Relaxed crystal structures

BaGeF4 (C2/m), relaxed in r2SCAN+rVV10:
{"group": "C2/m", "cell": {"a": 6.351, "b": 6.408, "c": 9.525, "beta": 90.85}, "sites": [["Ba", "4i", 0.2411, 0, 0.1436], ["Ge", "4i", 0.7296, 0, 0.3837], ["F", "4g", 0, 0.2634, 0], ["F", "4i", 0.8083, 0, 0.1967], ["F", "8j", 0.5315, 0.204, 0.3285]]}

BeGeF4 (P21/m), relaxed in r2SCAN:
{"group": "P2_1/m", "cell": {"a": 5.117, "b": 6.682, "c": 4.73, "beta": 92.74}, "sites": [["Ge", "2e", 0.1679, 0.25, 0.2251], ["Be", "2e", 0.6012, 0.25, 0.7256], ["F", "2e", 0.3253, 0.25, 0.8676], ["F", "2e", 0.5194, 0.25, 0.3982], ["F", "4f", 0.7591, 0.0636, 0.8054]]}

BaGeF4 (Aem2), relaxed in r2SCAN+rVV10:
{"group": "Aem2", "cell": {"a": 9.641, "b": 6.347, "c": 6.329}, "sites": [["Ba", "4c", 0.1448, 0.25, 0.241], ["Ge", "4c", 0.3851, 0.25, 0.7185], ["F", "4a", 0, 0, 0.0003], ["F", "4c", 0.1998, 0.25, 0.8003], ["F", "8d", 0.3295, 0.0416, 0.5252]]}

RaGeF4 (Aem2), relaxed in r2SCAN+rVV10:
{"group": "Aem2", "cell": {"a": 9.769, "b": 6.439, "c": 6.506}, "sites": [["Ra", "4c", 0.15, 0.25, 0.241], ["Ge", "4c", 0.3895, 0.25, 0.7168], ["F", "4a", 0, 0, -0.0015], ["F", "4c", 0.2072, 0.25, 0.8001], ["F", "8d", 0.3358, 0.0441, 0.5298]]}

BeGeF4 (P21), relaxed in r2SCAN+rVV10:
{"group": "P2_1", "cell": {"a": 4.579, "b": 4.449, "c": 8.553, "beta": 107.67}, "sites": [["Be", "2a", 0.0415, 0.8, 0.1065], ["Ge", "2a", 0.7166, 0.7164, 0.3833], ["F", "2a", 0.1419, 0.0565, 0.0134], ["F", "2a", 0.3294, 0.6335, 0.2212], ["F", "2a", 0.8389, 0.9284, 0.2059], ["F", "2a", 0.5578, 0.0728, 0.4209]]}

BeGeF4 (P-1), relaxed in r2SCAN+rVV10:
{"group": "P-1", "cell": {"a": 4.643, "b": 6.598, "c": 5.026, "alpha": 90.88, "beta": 91.9, "gamma": 86.39}, "sites": [["Be", "2i", 0.2247, 0.7565, 0.102], ["Ge", "2i", 0.2686, 0.2591, 0.3392], ["F", "2i", 0.3442, 0.5673, 0.2466], ["F", "2i", 0.266, 0.9425, 0.28], ["F", "2i", 0.3654, 0.7828, 0.8219], ["F", "2i", -0.1046, 0.7379, 1.0213]]}

RaPbF4 (P4/nmm), relaxed in r2SCAN+rVV10:
{"group": "P4/nmm", "origin": 2, "cell": {"a": 4.552, "c": 10.254}, "sites": [["Ra", "2c", 0.25, 0.25, 0.1398], ["Pb", "2c", 0.25, 0.25, 0.6037], ["F", "2a", 0.75, 0.25, 0], ["F", "2c", 0.25, 0.25, 0.8148], ["F", "4f", 0.75, 0.25, 0.3363]]}
